Relaxed structures from a DFT study of the gas-phase protolysis SiCl4 + (CH3)3CNH2 → SiCl3NHC(CH3)3 + HCl

They can include metastable forms and fragments. Learned potentials proposed many of the starting structures.

A free molecule (4 C, 3 Cl, 10 H, 1 N and 1 Si atoms, singlet), relaxed in ωB97X-D3(BJ):
19
pbc="F F F"
C -1.25 -0.523 0.692
H -1.137 -1.575 0.386
H -1.053 -0.451 1.771
H -2.298 -0.238 0.51
C -0.318 0.398 -0.1
C -0.492 1.844 0.378
H -1.523 2.19 0.205
H -0.27 1.925 1.453
H 0.186 2.521 -0.167
C -0.625 0.297 -1.602
H -0.498 -0.738 -1.953
H 0.056 0.941 -2.18
H -1.659 0.614 -1.814
N 1.085 0.009 0.146
H 1.752 0.701 -0.166
Si 1.755 -1.49 0.498
Cl 1.351 -2.168 2.374
Cl 3.771 -1.269 0.329
Cl 1.167 -2.988 -0.759
